Relaxed structures from a DFT study of GaEt3 adsorbed on α-cristobalite SiO2(101) with 2.4 OSiMe3 and 2.4 OH per nm²

They can include metastable forms and reference structures, such as a clean host or a free molecule. Learned potentials proposed many of the starting structures, and made any amorphous part.

A slab (C12H48O64Si36), relaxed in r2SCAN+rVV10 with the first 40 atoms held:
160
Lattice="12.8567 0 0 -2.0524 12.6918 0 0 0 29" pbc="T T F"
H 7.08 2.814 5
H 3.353 5.987 5
H -0.375 9.16 5
H 8.755 12.333 5
H 1.73 0.184 5.474
H 10.859 3.357 5.474
H 7.132 6.53 5.474
H 3.405 9.703 5.474
O 5.86 1.102 6.332
O 2.133 4.275 6.332
O 11.262 7.448 6.332
O 7.535 10.621 6.332
Si 6.589 2.542 6.355
Si 2.862 5.715 6.355
Si -0.866 8.888 6.355
Si 8.264 12.061 6.355
Si 2.254 0.294 6.843
O 9.267 0.518 6.773
Si 11.383 3.467 6.843
O 5.539 3.691 6.773
Si 7.656 6.64 6.843
O 1.812 6.864 6.773
Si 3.929 9.813 6.843
O 10.941 10.037 6.773
O 0 2.816 6.898
O 9.129 5.989 6.898
O 5.402 9.162 6.898
O 1.675 12.335 6.898
Si 5.232 0.017 7.345
O 2.383 1.84 7.29
Si 1.505 3.19 7.345
O 11.512 5.013 7.29
Si 10.634 6.363 7.345
O 7.785 8.186 7.29
Si 6.907 9.536 7.345
O 4.058 11.358 7.29
O 7.806 2.577 7.414
O 4.078 5.75 7.414
O 0.351 8.923 7.414
O 9.48 12.096 7.414
Si 9.104 1.722 7.834
Si 5.377 4.891 7.847
Si 1.649 8.069 7.84
O 10.411 2.671 7.866
O 6.681 5.845 7.866
O 2.957 9.015 7.865
Si 10.778 11.235 7.854
O -0.774 12.19 7.865
O 5.28 0.634 8.836
O 1.523 3.802 8.85
O 10.676 7.001 8.828
O 6.933 10.151 8.847
O 8.88 1.123 9.309
O 5.181 4.295 9.334
O 1.431 7.486 9.325
O 10.587 10.639 9.344
O 9.611 5.066 10.215
O 2.122 11.405 10.239
Si 4.84 0.185 10.322
O 0.491 1.885 10.299
Si 10.25 6.55 10.317
O 5.877 8.224 10.261
Si 6.509 9.71 10.342
Si 1.125 3.37 10.357
O 11.097 0.576 10.646
Si 9.6 1.161 10.748
O 7.376 3.767 10.733
O 3.633 6.935 10.674
Si 5.864 4.323 10.799
Si 2.136 7.526 10.774
O -0.109 10.097 10.787
Si -1.619 10.667 10.828
O 3.733 1.214 10.885
O 9.139 7.563 10.901
O 5.4 10.72 10.949
O 0.024 4.377 10.984
O 6.114 0.233 11.309
Si 12.55 0.881 11.29
O 9.687 2.671 11.329
O 2.417 3.429 11.324
Si 8.876 4.066 11.257
O 11.535 6.597 11.287
Si 5.104 7.226 11.275
O 7.775 9.756 11.339
Si 1.39 10.423 11.303
O 5.912 5.833 11.39
O 2.209 9.029 11.376
O -1.554 12.18 11.405
O 8.729 0.24 11.734
Si 3.64 2.51 11.848
O 5.001 3.381 11.781
O 1.28 6.594 11.763
O 10.348 9.745 11.808
Si 5.318 12.065 11.85
Si -0.084 5.734 11.864
Si 9.002 8.852 11.876
O 12.444 1.486 12.791
O 8.918 4.676 12.759
O 5.05 7.832 12.78
O 1.427 11.059 12.795
H 12.065 2.363 12.903
H 8.457 5.503 12.926
H 4.663 8.704 12.906
H 1.078 11.947 12.924
O 3.394 1.995 13.35
O -0.307 5.396 13.42
O 8.73 8.339 13.368
O 5.141 11.704 13.406
H 0.002 8.48 13.469
H 7.663 2.151 13.617
H 11.162 8.192 13.855
H 5.979 1.745 13.952
H 3.84 4.971 14.15
C -0.68 8.121 14.245
H 9.898 0.383 14.264
H 6.817 6.067 14.333
H 6.401 9.887 14.305
C 6.992 1.704 14.356
H 0.918 3.604 14.404
H 2.233 6.811 14.592
H 5.228 4.017 14.673
Si 5.462 12.65 14.749
Si -0.199 6.398 14.755
Si 3.181 2.675 14.858
C 4.183 4.247 14.894
Si 8.069 8.126 14.873
H 0.846 1.96 15.039
H 8.387 5.623 15.043
C 1.361 2.919 15.129
C 7.57 6.344 15.078
H -0.594 8.813 15.086
C 6.549 9.17 15.112
C 7.29 12.67 15.113
H 7.031 2.337 15.246
H 5.656 8.546 15.169
H 7.698 11.686 15.344
C 1.549 6.491 15.383
H 10.51 5.586 15.678
H 1.912 5.547 15.784
H 3.427 11.797 15.842
H 4.145 4.736 15.87
H 3.355 0.483 15.988
H 9.538 0.628 15.971
C 11.543 5.624 16.027
H 6.633 9.73 16.044
H 9.657 9.661 15.978
H 4.875 1.372 16.13
C 3.791 1.474 16.136
H 1.171 3.312 16.131
H 7.088 6.238 16.055
H 10.214 7.997 16.146
C 9.331 8.631 16.144
C 4.473 11.903 16.135
H 11.864 4.597 16.216
H 1.6 7.237 16.181
H 4.845 10.911 16.389
H 11.564 6.163 16.977
H 4.511 12.519 17.037
H 3.494 1.816 17.131
H 8.879 8.583 17.139
